Relaxed structures from a DFT study of interstitial Pt in Si3N4 (P63/m)

They can include metastable forms and reference structures, such as a clean host or a free molecule. Learned potentials proposed many of the starting structures, and made any amorphous part.

A periodic cell (N96PtSi72, charge -2), relaxed in HSE06:
169
Lattice="0 -13.173 0 11.4082 -6.5865 0 -3.8027 6.5865 11.6245" pbc="T T T"
N 8.628 -15.348 0.728
Si 5.393 -14.699 0.728
Si 10.033 -14.328 0.728
N 5.212 -12.972 0.728
N 1.374 -11.207 0.726
N 8.979 -11.202 0.728
Si -0.211 -10.499 0.724
Si 7.393 -10.495 0.728
N 0.004 -8.784 0.726
N 4.825 -8.764 0.725
N 7.605 -8.78 0.726
Si 1.596 -8.109 0.727
Si 9.198 -8.108 0.724
Si 6.225 -7.739 0.727
N 1.408 -6.384 0.725
N 9.019 -6.382 0.726
N 5.178 -4.615 0.725
Si 3.59 -3.915 0.727
N 1.018 -2.174 0.726
N 3.802 -2.199 0.726
Si 2.423 -1.156 0.724
N 10.39 -17.585 2.171
Si 7.816 -15.846 2.181
N 6.228 -15.151 2.177
N 2.394 -13.38 2.171
N 10.008 -13.38 2.177
Si 5.188 -12.02 2.181
Si 2.205 -11.654 2.185
Si 9.815 -11.657 2.181
N 3.802 -10.982 2.176
N 6.584 -10.992 2.177
Si 4.018 -9.266 2.179
N 2.435 -8.561 2.174
N 10.034 -8.557 2.171
N 6.197 -6.786 2.174
Si 1.377 -5.435 2.179
Si 8.99 -5.439 2.185
Si 6.015 -5.062 2.179
N -0.002 -4.389 2.176
N 2.779 -4.416 2.173
N 7.61 -4.391 2.176
Si 0.215 -2.67 2.185
N 8.603 -15.32 3.628
Si 5.392 -14.694 3.635
Si 10.029 -14.332 3.635
N 5.25 -12.964 3.627
N 1.372 -11.188 3.634
N 8.966 -11.238 3.628
Si -0.224 -10.482 3.633
Si 7.397 -10.497 3.635
N 0.009 -8.772 3.607
N 7.593 -8.781 3.608
N 4.823 -8.749 3.622
Si 1.604 -8.112 3.631
Si 9.19 -8.128 3.633
Si 6.224 -7.73 3.631
N 1.422 -6.39 3.622
N 9.003 -6.393 3.634
N 5.165 -4.624 3.622
Si 3.583 -3.92 3.631
N 1.035 -2.182 3.634
N 3.809 -2.209 3.607
Si 2.445 -1.153 3.633
N -1.422 -2.124 5.031
N 2.55 -0.172 5.031
N -1.125 2.292 5.031
Si 5.211 -12.01 5.088
Si 2.254 -11.633 5.076
N 3.848 -10.956 5.058
N 6.607 -10.975 5.093
Si 4.039 -9.243 5.091
N 2.448 -8.548 5.078
N -1.397 -6.822 5.093
N 6.179 -6.781 5.078
Si 1.386 -5.464 5.091
Si 8.947 -5.406 5.076
Si -1.596 -5.095 5.087
Si 5.985 -5.056 5.091
N -0.002 -4.442 5.057
N 2.784 -4.433 5.078
N 7.564 -4.365 5.058
Si 0.209 -2.723 5.076
Si 7.795 -2.658 5.087
N 6.201 -1.966 5.093
N 8.589 -15.326 6.539
N 5.251 -12.949 6.539
N 8.979 -11.247 6.539
N 1.548 -11.019 6.538
Si 7.437 -10.447 6.539
N -0.008 -8.876 6.538
N 4.864 -8.746 6.539
N 7.691 -8.744 6.539
Si 1.565 -8.179 6.539
Si -1.356 -7.804 6.539
Si 6.302 -7.73 6.539
N 1.404 -6.426 6.539
N 8.768 -6.325 6.538
N 5.143 -4.59 6.539
Si 3.544 -3.853 6.539
N 1.094 -2.42 6.538
N 3.727 -2.143 6.539
Si 5.33 -1.511 6.539
Si -2.027 -1.416 6.538
Si 2.241 -1.051 6.538
Pt 0.001 -0.001 6.539
Si -0.211 2.465 6.538
Si 5.211 -12.009 7.99
N 3.848 -10.955 8.02
N 6.607 -10.974 7.985
Si 4.039 -9.243 7.986
N 2.448 -8.548 8
N -1.397 -6.822 7.985
N 6.18 -6.781 8
Si 1.386 -5.464 7.987
Si -1.595 -5.095 7.99
Si 5.985 -5.056 7.986
N -0.001 -4.443 8.02
N 2.783 -4.433 8
N 7.564 -4.365 8.02
Si 0.209 -2.724 8
Si 7.795 -2.658 7.99
N -1.422 -2.124 8.045
N 6.201 -1.966 7.985
N 2.551 -0.172 8.045
Si -2.461 1.18 8
Si 2.255 1.541 8.001
N -1.126 2.292 8.044
Si 7.398 -10.497 9.442
Si 1.604 -8.113 9.447
Si -1.379 -7.746 9.442
Si 6.224 -7.73 9.447
Si 3.583 -3.92 9.447
N 1.036 -2.182 9.441
Si -2.218 -1.542 9.443
Si 5.392 -1.52 9.442
Si 2.444 -1.152 9.443
N -2.406 0.193 9.441
N 1.373 1.986 9.441
Si -0.224 2.691 9.443
N 0.009 -8.773 9.47
N 7.593 -8.781 9.47
N 4.823 -8.747 9.456
N 1.423 -6.391 9.456
N -2.441 -4.651 9.451
N 5.164 -4.625 9.456
N 3.808 -2.209 9.47
N 5.249 0.209 9.451
N -2.806 4.439 9.451
Si 5.188 -12.018 10.897
N 3.803 -10.981 10.902
N 6.585 -10.991 10.899
Si 4.019 -9.264 10.899
N 2.434 -8.562 10.907
N -1.4 -6.794 10.899
N 6.198 -6.786 10.906
Si 1.378 -5.436 10.899
Si -1.592 -5.072 10.897
Si 6.014 -5.063 10.899
N -0.001 -4.39 10.902
N 2.779 -4.415 10.906
N 7.609 -4.392 10.902
Si 0.217 -2.671 10.891
Si 7.814 -2.673 10.897
N -1.372 -1.971 10.904
N 6.227 -1.977 10.899
N 2.393 -0.205 10.904
Si -2.42 1.147 10.891
Si 2.205 1.521 10.891
N -1.018 2.172 10.904

A periodic cell (N96PtSi72, charge -1, net moment 1 μB), relaxed in HSE06:
169
Lattice="0 -13.173 0 11.4082 -6.5865 0 -3.8027 6.5865 11.6245" pbc="T T T"
N 8.612 -15.331 0.729
Si 5.395 -14.694 0.724
Si 10.028 -14.329 0.724
N 5.235 -12.966 0.729
N 1.37 -11.195 0.728
N 8.972 -11.224 0.729
Si -0.219 -10.483 0.734
Si 7.395 -10.499 0.724
N 0.007 -8.773 0.744
N 4.82 -8.752 0.733
N 7.594 -8.783 0.744
Si 1.6 -8.109 0.729
Si 9.188 -8.123 0.734
Si 6.223 -7.735 0.729
N 1.42 -6.386 0.733
N 9.011 -6.391 0.728
N 5.17 -4.624 0.733
Si 3.588 -3.919 0.729
N 1.029 -2.176 0.728
N 3.809 -2.207 0.744
Si 2.442 -1.156 0.734
N 10.389 -17.585 2.188
Si 7.816 -15.847 2.178
N 6.23 -15.149 2.179
N 2.394 -13.378 2.188
N 10.005 -13.379 2.179
Si 5.186 -12.019 2.178
Si 2.208 -11.653 2.18
Si 9.817 -11.655 2.178
N 3.802 -10.98 2.181
N 6.585 -10.995 2.179
Si 4.017 -9.263 2.18
N 2.432 -8.56 2.185
N 10.035 -8.558 2.188
N 6.198 -6.789 2.185
Si 1.379 -5.434 2.18
Si 8.989 -5.437 2.18
Si 6.015 -5.065 2.18
N 0 -4.39 2.181
N 2.781 -4.414 2.185
N 7.608 -4.392 2.181
Si 0.215 -2.672 2.18
N 8.625 -15.347 3.631
Si 5.395 -14.695 3.628
Si 10.029 -14.328 3.628
N 5.214 -12.969 3.63
N 1.375 -11.202 3.635
N 8.979 -11.205 3.631
Si -0.212 -10.5 3.637
Si 7.394 -10.498 3.628
N 0 -8.784 3.633
N 4.825 -8.763 3.633
N 7.608 -8.783 3.633
Si 1.592 -8.11 3.633
Si 9.199 -8.108 3.637
Si 6.228 -7.741 3.633
N 1.409 -6.384 3.633
N 9.014 -6.383 3.635
N 5.177 -4.615 3.633
Si 3.591 -3.91 3.633
N 1.021 -2.177 3.635
N 3.803 -2.195 3.633
Si 2.423 -1.154 3.637
Si 5.187 -12.023 5.086
Si 2.213 -11.651 5.087
N 3.807 -10.978 5.084
N 6.587 -10.997 5.077
Si 4.015 -9.26 5.086
N 2.428 -8.562 5.083
N -1.407 -6.793 5.077
N 6.202 -6.792 5.083
Si 1.383 -5.434 5.086
Si 8.984 -5.433 5.087
Si -1.596 -5.068 5.086
Si 6.013 -5.068 5.086
N -0.001 -4.394 5.084
N 2.782 -4.409 5.083
N 7.605 -4.389 5.084
Si 0.214 -2.678 5.087
Si 7.819 -2.671 5.086
N -1.37 -1.973 5.085
N 6.231 -1.972 5.077
N 2.394 -0.202 5.085
N -1.022 2.172 5.085
N 8.635 -15.349 6.537
N 5.208 -12.977 6.537
N 1.368 -11.21 6.535
N 8.976 -11.196 6.537
Si -0.215 -10.505 6.539
Si 7.387 -10.482 6.531
N 0.007 -8.794 6.521
N 7.613 -8.772 6.521
N 4.809 -8.744 6.535
Si 1.593 -8.108 6.539
Si 9.206 -8.108 6.539
Si -1.361 -7.743 6.531
Si 6.226 -7.742 6.539
N 1.433 -6.38 6.535
N 9.025 -6.386 6.535
N 5.168 -4.638 6.535
Si 3.592 -3.913 6.539
N 1.018 -2.166 6.535
N 3.791 -2.196 6.521
Si 5.385 -1.537 6.531
Si 2.42 -1.149 6.539
N 6.51 -10.905 7.95
N 6.189 -2.084 7.95
Si 5.162 -12.001 7.978
N 3.778 -10.963 7.976
Si 4.003 -9.252 7.992
N 2.412 -8.556 7.995
N -1.289 -6.773 7.95
N 6.204 -6.808 7.995
Si 1.396 -5.428 7.992
Si -1.564 -5.057 7.978
Si 6.011 -5.082 7.992
N 0.026 -4.378 7.976
N 2.795 -4.398 7.995
N 7.606 -4.421 7.976
Si 0.225 -2.664 7.996
Si 7.813 -2.704 7.978
N -1.365 -1.968 7.99
N 2.387 -0.2 7.99
Si -2.418 1.137 7.996
Si 2.195 1.525 7.996
N -1.02 2.166 7.99
Pt 7.606 -13.173 9.445
Si 7.381 -10.605 9.445
N -0.041 -8.751 9.445
N 7.6 -8.835 9.445
N 4.8 -8.748 9.444
Si 1.558 -8.101 9.444
Si 6.237 -7.775 9.444
Si -1.464 -7.677 9.445
N 1.434 -6.37 9.444
N 5.176 -4.644 9.444
N -2.324 -4.507 9.445
Si 3.615 -3.886 9.444
N 1.043 -2.167 9.446
N 3.852 -2.176 9.445
Si -2.228 -1.559 9.446
Si 5.494 -1.48 9.445
Si 2.465 -1.152 9.446
N -2.396 0.18 9.446
N 5.066 0.239 9.445
N 1.355 1.984 9.446
Si -0.235 2.708 9.446
N -2.739 4.267 9.445
Si 5.161 -12.001 10.912
N 3.778 -10.963 10.915
N 6.51 -10.905 10.94
Si 4.003 -9.252 10.897
N 2.412 -8.556 10.893
N -1.289 -6.773 10.94
N 6.204 -6.808 10.893
Si 1.397 -5.428 10.897
Si -1.564 -5.056 10.912
Si 6.011 -5.082 10.897
N 0.027 -4.377 10.915
N 2.795 -4.398 10.893
N 7.606 -4.421 10.915
Si 0.225 -2.664 10.896
Si 7.813 -2.704 10.912
N 6.19 -2.084 10.94
N -1.365 -1.968 10.902
N 2.388 -0.2 10.902
Si -2.418 1.136 10.896
Si 2.195 1.525 10.896
N -1.02 2.166 10.902

A periodic cell (N96PtSi72), relaxed in HSE06:
169
Lattice="0 -13.173 0 11.4082 -6.5865 0 -3.8027 6.5865 11.6245" pbc="T T T"
N 8.621 -15.339 0.727
Si 5.4 -14.694 0.724
Si 10.027 -14.322 0.724
N 5.222 -12.968 0.727
N 1.364 -11.206 0.732
N 8.975 -11.21 0.727
Si -0.216 -10.477 0.742
Si 7.39 -10.501 0.724
N 0.005 -8.768 0.739
N 4.815 -8.756 0.726
N 7.592 -8.784 0.738
Si 1.596 -8.102 0.729
Si 9.183 -8.121 0.741
Si 6.219 -7.74 0.729
N 1.418 -6.378 0.726
N 9.024 -6.388 0.732
N 5.176 -4.624 0.726
Si 3.594 -3.917 0.729
N 1.021 -2.164 0.732
N 3.813 -2.205 0.739
Si 2.443 -1.16 0.742
N 10.389 -17.58 2.19
Si 7.819 -15.847 2.178
N 6.233 -15.146 2.178
N 2.397 -13.379 2.19
N 10.001 -13.375 2.177
Si 5.183 -12.02 2.177
Si 2.208 -11.654 2.186
Si 9.816 -11.651 2.177
N 3.8 -10.979 2.178
N 6.583 -10.997 2.177
Si 4.013 -9.262 2.18
N 2.429 -8.557 2.18
N 10.031 -8.559 2.19
N 6.197 -6.79 2.18
Si 1.38 -5.43 2.18
Si 8.99 -5.433 2.186
Si 6.015 -5.066 2.18
N 0 -4.387 2.178
N 2.783 -4.411 2.18
N 7.608 -4.392 2.178
Si 0.211 -2.671 2.185
N 8.626 -15.346 3.63
Si 5.394 -14.695 3.626
Si 10.03 -14.326 3.626
N 5.213 -12.969 3.63
N 1.375 -11.202 3.638
N 8.978 -11.202 3.63
Si -0.211 -10.496 3.64
Si 7.393 -10.496 3.626
N 0.001 -8.782 3.633
N 4.824 -8.763 3.631
N 7.606 -8.781 3.633
Si 1.592 -8.107 3.632
Si 9.196 -8.107 3.64
Si 6.226 -7.74 3.632
N 1.408 -6.381 3.631
N 9.015 -6.381 3.638
N 5.178 -4.614 3.631
Si 3.591 -3.911 3.632
N 1.019 -2.175 3.638
N 3.803 -2.195 3.633
Si 2.423 -1.155 3.64
Si 5.187 -12.02 5.081
Si 2.213 -11.653 5.089
N 3.806 -10.978 5.088
N 6.585 -10.993 5.077
Si 4.016 -9.26 5.084
N 2.431 -8.558 5.082
N -1.405 -6.792 5.077
N 6.197 -6.788 5.082
Si 1.38 -5.433 5.084
Si 8.986 -5.429 5.089
Si -1.595 -5.067 5.081
Si 6.013 -5.064 5.084
N -0.003 -4.392 5.088
N 2.781 -4.411 5.082
N 7.606 -4.387 5.088
Si 0.21 -2.676 5.089
Si 7.817 -2.67 5.081
N -1.373 -1.97 5.09
N 6.229 -1.973 5.077
N 2.394 -0.204 5.09
N -1.02 2.176 5.09
N 8.627 -15.337 6.535
N 5.221 -12.975 6.535
N 1.373 -11.211 6.542
N 8.969 -11.206 6.535
Si -0.208 -10.503 6.541
Si 7.389 -10.477 6.525
N 0.01 -8.792 6.527
N 4.818 -8.752 6.535
N 7.61 -8.768 6.527
Si 1.598 -8.108 6.537
Si 9.2 -8.102 6.54
Si -1.36 -7.746 6.525
Si 6.223 -7.735 6.537
N 1.419 -6.382 6.535
N 9.023 -6.377 6.542
N 5.172 -4.624 6.535
Si 3.588 -3.915 6.537
N 1.013 -2.17 6.542
N 3.789 -2.198 6.527
Si 5.38 -1.535 6.525
Si 2.417 -1.154 6.541
Si 5.188 -12.006 7.971
N 3.799 -10.98 7.992
N 6.533 -10.909 7.961
Si 4.016 -9.261 7.99
N 2.427 -8.561 7.991
N -1.306 -6.788 7.961
N 6.201 -6.79 7.991
Si 1.379 -5.433 7.99
Si -1.584 -5.076 7.971
Si 6.013 -5.064 7.99
N 0 -4.385 7.992
N 2.78 -4.407 7.991
N 7.611 -4.393 7.992
Si 0.21 -2.671 7.995
Si 7.804 -2.676 7.971
N 6.183 -2.059 7.962
N -1.379 -1.975 7.996
N 2.401 -0.206 7.996
Si -2.418 1.155 7.995
Si 2.209 1.518 7.995
N -1.021 2.183 7.996
Pt 7.607 -13.17 9.446
Si 7.359 -10.508 9.445
N -0.006 -8.778 9.445
N 4.817 -8.754 9.443
N 7.606 -8.788 9.445
Si 1.59 -8.107 9.443
Si -1.372 -7.704 9.445
Si 6.227 -7.742 9.443
N 1.419 -6.38 9.443
N -2.439 -4.649 9.446
N 5.173 -4.624 9.443
Si 3.592 -3.909 9.443
N 1.018 -2.17 9.446
N 3.808 -2.192 9.445
Si -2.217 -1.521 9.446
Si 5.421 -1.546 9.445
Si 2.426 -1.158 9.447
N -2.389 0.205 9.446
N 5.247 0.213 9.446
N 1.371 1.968 9.446
Si -0.209 2.681 9.447
N -2.807 4.437 9.446
Si 5.188 -12.006 10.92
N 3.798 -10.98 10.898
N 6.533 -10.909 10.929
Si 4.016 -9.261 10.897
N 2.427 -8.561 10.895
N -1.306 -6.788 10.929
N 6.202 -6.79 10.895
Si 1.38 -5.433 10.896
Si -1.583 -5.076 10.92
Si 6.013 -5.063 10.896
N 0 -4.385 10.898
N 2.78 -4.407 10.895
N 7.611 -4.393 10.898
Si 0.21 -2.671 10.898
Si 7.805 -2.676 10.92
N 6.183 -2.059 10.929
N -1.379 -1.975 10.897
N 2.401 -0.206 10.898
Si -2.418 1.154 10.898
Si 2.209 1.518 10.898
N -1.021 2.183 10.898

A periodic cell (N96PtSi72, charge +2), relaxed in HSE06:
169
Lattice="0 -13.173 0 11.4082 -6.5865 0 -3.8027 6.5865 11.6245" pbc="T T T"
N 8.628 -15.357 0.723
Si 5.397 -14.69 0.722
Si 10.027 -14.333 0.728
N 5.216 -12.964 0.721
N 1.379 -11.203 0.714
N 8.985 -11.203 0.734
Si -0.21 -10.506 0.72
Si 7.401 -10.497 0.728
N -0.002 -8.79 0.743
N 4.822 -8.754 0.729
N 7.614 -8.782 0.738
Si 1.588 -8.112 0.741
Si 9.201 -8.101 0.72
Si 6.232 -7.742 0.732
N 1.401 -6.388 0.74
N 9.004 -6.379 0.721
N 5.17 -4.625 0.728
Si 3.589 -3.914 0.733
N 1.028 -2.173 0.714
N 3.808 -2.199 0.72
Si 2.433 -1.156 0.705
Si 2.237 -11.658 2.144
N 10.394 -17.616 2.182
Si 7.816 -15.846 2.172
N 6.242 -15.133 2.173
N 2.418 -13.38 2.157
N 10.006 -13.386 2.189
Si 5.199 -12.015 2.172
Si 9.825 -11.657 2.18
N 3.818 -10.973 2.176
N 6.598 -10.991 2.184
Si 4.02 -9.256 2.182
N 2.424 -8.566 2.194
N 10.055 -8.53 2.187
N 6.208 -6.796 2.185
Si 1.379 -5.439 2.186
Si 8.96 -5.422 2.161
Si 6.007 -5.073 2.179
N 0.005 -4.387 2.191
N 2.779 -4.418 2.186
N 7.593 -4.383 2.174
Si 0.228 -2.673 2.16
N 8.638 -15.372 3.636
Si 5.412 -14.686 3.621
Si 10.032 -14.344 3.632
N 5.224 -12.964 3.622
N 1.404 -11.225 3.613
N 9.002 -11.185 3.64
Si -0.183 -10.555 3.61
Si 7.405 -10.502 3.634
N 4.833 -8.756 3.636
Si 1.582 -8.127 3.642
Si 9.191 -8.057 3.6
Si 6.238 -7.739 3.637
N 1.388 -6.396 3.644
N 8.94 -6.362 3.62
N 5.167 -4.634 3.635
Si 3.593 -3.92 3.628
N 1.057 -2.167 3.612
N 3.834 -2.216 3.615
Si 2.486 -1.163 3.592
N -0.013 -8.836 3.673
N 7.636 -8.783 3.664
Si 2.279 -11.676 5.025
Si 0.254 -2.672 5.038
N 2.583 -0.21 5.044
Si 5.193 -12.026 5.078
N 3.82 -10.959 5.095
N 6.594 -11.009 5.081
Si 4.025 -9.243 5.087
N 2.418 -8.581 5.095
N -1.392 -6.797 5.085
N 6.209 -6.789 5.089
Si 8.857 -5.471 5.096
Si 1.375 -5.433 5.084
Si -1.595 -5.076 5.086
Si 5.992 -5.07 5.086
N -0.004 -4.357 5.098
N 2.76 -4.387 5.09
N 7.578 -4.361 5.086
Si 7.808 -2.652 5.083
N 6.24 -1.948 5.083
N -1.258 -1.704 5.127
N -0.935 1.902 5.127
Pt 0 0 5.812
N 8.648 -15.373 6.534
N 5.2 -12.97 6.535
N 8.99 -11.179 6.529
Si 7.383 -10.516 6.538
N 0.004 -8.816 6.527
N 4.814 -8.751 6.543
N 7.589 -8.801 6.53
Si 1.595 -8.097 6.538
Si -1.375 -7.741 6.541
Si 6.215 -7.733 6.547
N 1.391 -6.376 6.539
N 5.169 -4.639 6.541
Si 3.6 -3.935 6.541
N 3.83 -2.226 6.539
N 0.935 -1.902 6.498
Si 5.416 -1.516 6.539
Si 2.551 -1.116 6.529
N 1.258 1.703 6.498
Si -0.254 -10.501 6.586
Si 9.129 -8.084 6.599
N 8.826 -6.377 6.581
Si 5.17 -12.021 7.987
N 3.772 -10.976 7.96
N 6.575 -11.004 7.989
Si 4.003 -9.257 7.991
N 2.406 -8.575 7.985
N -1.388 -6.777 7.98
N 6.184 -6.796 8.002
Si 1.376 -5.416 7.993
Si 5.996 -5.074 8.003
Si -1.582 -5.046 7.982
N 2.77 -4.387 7.988
N 7.574 -4.371 8.009
N 0.013 -4.337 7.952
Si 7.815 -2.666 7.996
Si 0.183 -2.618 8.014
N 6.241 -1.952 7.989
N -1.404 -1.948 8.011
N 2.468 -0.224 8.004
Si -2.486 1.163 8.032
Si 2.217 1.471 8.025
N -1.057 2.167 8.012
Si 7.388 -10.504 9.442
N -0.005 -8.786 9.433
N 4.81 -8.769 9.441
N 7.591 -8.786 9.449
Si 1.584 -8.103 9.445
Si -1.379 -7.734 9.438
N 1.402 -6.373 9.435
N -2.424 -4.607 9.43
N 1.014 -2.144 9.443
Si 5.401 -1.514 9.446
N 5.2 0.209 9.44
N 1.353 1.944 9.438
N -2.779 4.417 9.439
Si 6.209 -7.744 9.453
N 5.166 -4.627 9.451
Si 3.592 -3.914 9.452
N 3.816 -2.204 9.451
Si -2.237 -1.515 9.48
Si 2.448 -1.164 9.464
N -2.418 0.207 9.468
Si -0.228 2.673 9.464
Si 5.176 -12.018 10.892
N 3.794 -10.978 10.887
N 6.586 -11.005 10.896
Si 4.007 -9.262 10.897
N 2.423 -8.556 10.891
N -1.401 -6.785 10.885
N 6.192 -6.795 10.904
Si 1.381 -5.427 10.896
Si -1.588 -5.061 10.883
Si 6.011 -5.07 10.903
N 0.002 -4.383 10.881
N 2.78 -4.403 10.901
N 7.6 -4.387 10.905
Si 0.21 -2.667 10.904
Si 7.819 -2.673 10.891
N -1.379 -1.97 10.91
N 6.238 -1.962 10.896
N 2.404 -0.207 10.903
Si -2.433 1.156 10.92
Si 2.207 1.515 10.904
N -1.028 2.173 10.91

A periodic cell (N96PtSi72, charge +1, net moment 1 μB), relaxed in HSE06:
169
Lattice="0 -13.173 0 11.4082 -6.5865 0 -3.8027 6.5865 11.6245" pbc="T T T"
N 8.627 -15.353 0.724
Si 5.396 -14.693 0.723
Si 10.027 -14.33 0.727
N 5.214 -12.967 0.722
N 1.377 -11.204 0.719
N 8.983 -11.202 0.729
Si -0.211 -10.503 0.722
Si 7.398 -10.498 0.726
N -0.001 -8.787 0.735
N 4.823 -8.759 0.728
N 7.61 -8.782 0.731
Si 1.59 -8.11 0.734
Si 9.2 -8.105 0.721
Si 6.229 -7.742 0.729
N 1.404 -6.386 0.733
N 9.01 -6.381 0.723
N 5.174 -4.62 0.727
Si 3.59 -3.913 0.73
N 1.024 -2.174 0.719
N 3.805 -2.198 0.722
Si 2.428 -1.155 0.714
N 10.392 -17.602 2.179
Si 7.818 -15.848 2.175
N 6.239 -15.138 2.175
N 2.406 -13.379 2.167
N 10.002 -13.381 2.184
Si 5.192 -12.018 2.174
Si 2.224 -11.654 2.16
Si 9.82 -11.653 2.179
N 3.811 -10.976 2.176
N 6.593 -10.996 2.18
Si 4.017 -9.259 2.18
N 2.426 -8.562 2.186
N 10.046 -8.543 2.181
N 6.201 -6.794 2.181
Si 1.38 -5.436 2.182
Si 8.972 -5.429 2.169
Si 6.01 -5.07 2.179
N 0.003 -4.389 2.185
N 2.781 -4.416 2.181
N 7.599 -4.387 2.176
Si 0.222 -2.674 2.168
N 8.633 -15.362 3.633
Si 5.406 -14.69 3.625
Si 10.029 -14.334 3.631
N 5.221 -12.967 3.625
N 1.391 -11.205 3.621
N 8.992 -11.191 3.636
Si -0.2 -10.521 3.617
Si 7.398 -10.502 3.632
N 4.825 -8.757 3.633
N 7.614 -8.785 3.644
Si 1.588 -8.117 3.636
Si 9.188 -8.088 3.611
Si 6.229 -7.74 3.633
N 1.401 -6.389 3.637
N 8.965 -6.375 3.625
N 5.171 -4.629 3.632
Si 3.593 -3.919 3.629
N 1.048 -2.179 3.62
N 3.824 -2.211 3.619
Si 2.465 -1.162 3.608
N -0.006 -8.805 3.65
Si 5.188 -12.024 5.08
Si 2.252 -11.659 5.051
N 3.817 -10.964 5.088
N 6.591 -11.007 5.082
Si 4.021 -9.249 5.086
N 2.423 -8.569 5.091
N -1.404 -6.795 5.084
N 6.198 -6.792 5.086
Si 1.381 -5.435 5.084
Si 8.907 -5.449 5.088
Si -1.594 -5.073 5.085
Si 5.998 -5.071 5.085
N -0.001 -4.382 5.089
N 2.773 -4.4 5.088
N 7.582 -4.372 5.082
Si 0.238 -2.685 5.057
Si 7.811 -2.661 5.083
N 6.237 -1.955 5.083
N -1.33 -1.864 5.1
N 2.547 -0.207 5.059
N -0.996 2.07 5.099
Pt 0 -0.001 5.813
N 8.635 -15.36 6.536
N 5.21 -12.968 6.537
N 1.33 -11.31 6.523
N 8.986 -11.191 6.533
Si 7.388 -10.511 6.537
N 0.001 -8.791 6.534
N 4.817 -8.753 6.541
N 7.592 -8.796 6.535
Si 1.594 -8.101 6.539
Si -1.38 -7.738 6.539
Si 6.22 -7.736 6.543
N 1.404 -6.379 6.539
N 5.171 -4.632 6.54
Si 3.598 -3.926 6.54
N 3.826 -2.215 6.541
N 0.996 -2.07 6.524
Si 5.41 -1.516 6.538
Si 2.502 -1.138 6.536
Si -0.238 -10.489 6.566
Si 9.156 -8.101 6.572
N 8.862 -6.381 6.564
Si 5.18 -12.021 7.99
N 3.794 -10.975 7.979
N 6.583 -11.003 7.991
Si 4.011 -9.258 7.991
N 2.417 -8.57 7.988
N -1.401 -6.784 7.986
N 6.188 -6.794 7.999
Si 1.379 -5.426 7.992
Si -1.588 -5.056 7.987
Si 6.003 -5.07 7.998
N 0.006 -4.369 7.973
N 2.776 -4.398 7.99
N 7.584 -4.376 8.005
Si 0.2 -2.653 8.006
Si 7.816 -2.668 7.995
N -1.391 -1.968 8.003
N 6.238 -1.958 7.991
N 2.443 -0.212 7.998
Si -2.464 1.161 8.016
Si 2.221 1.501 8.012
N -1.048 2.179 8.003
Si 7.392 -10.501 9.443
N -0.003 -8.785 9.439
N 4.816 -8.764 9.444
N 7.598 -8.784 9.447
Si 1.588 -8.107 9.444
Si -1.379 -7.737 9.441
Si 6.217 -7.742 9.45
N 1.407 -6.379 9.44
N -2.426 -4.611 9.438
N 5.17 -4.622 9.449
Si 3.591 -3.912 9.448
N 1.017 -2.158 9.445
N 3.809 -2.2 9.448
Si 5.398 -1.517 9.445
N 5.207 0.207 9.443
N 1.363 1.956 9.442
N -2.781 4.415 9.442
Si -2.224 -1.519 9.463
Si 2.437 -1.158 9.455
N -2.406 0.205 9.457
Si -0.221 2.674 9.455
Si 5.18 -12.018 10.894
N 3.798 -10.978 10.892
N 6.586 -11.001 10.896
Si 4.011 -9.263 10.897
N 2.426 -8.558 10.894
N -1.404 -6.788 10.89
N 6.194 -6.793 10.901
Si 1.381 -5.43 10.896
Si -1.589 -5.063 10.89
Si 6.012 -5.068 10.9
N 0.002 -4.387 10.889
N 2.781 -4.407 10.899
N 7.603 -4.389 10.901
Si 0.211 -2.671 10.902
Si 7.818 -2.674 10.894
N -1.376 -1.97 10.904
N 6.235 -1.967 10.896
N 2.399 -0.206 10.901
Si -2.428 1.154 10.91
Si 2.208 1.517 10.902
N -1.024 2.173 10.904
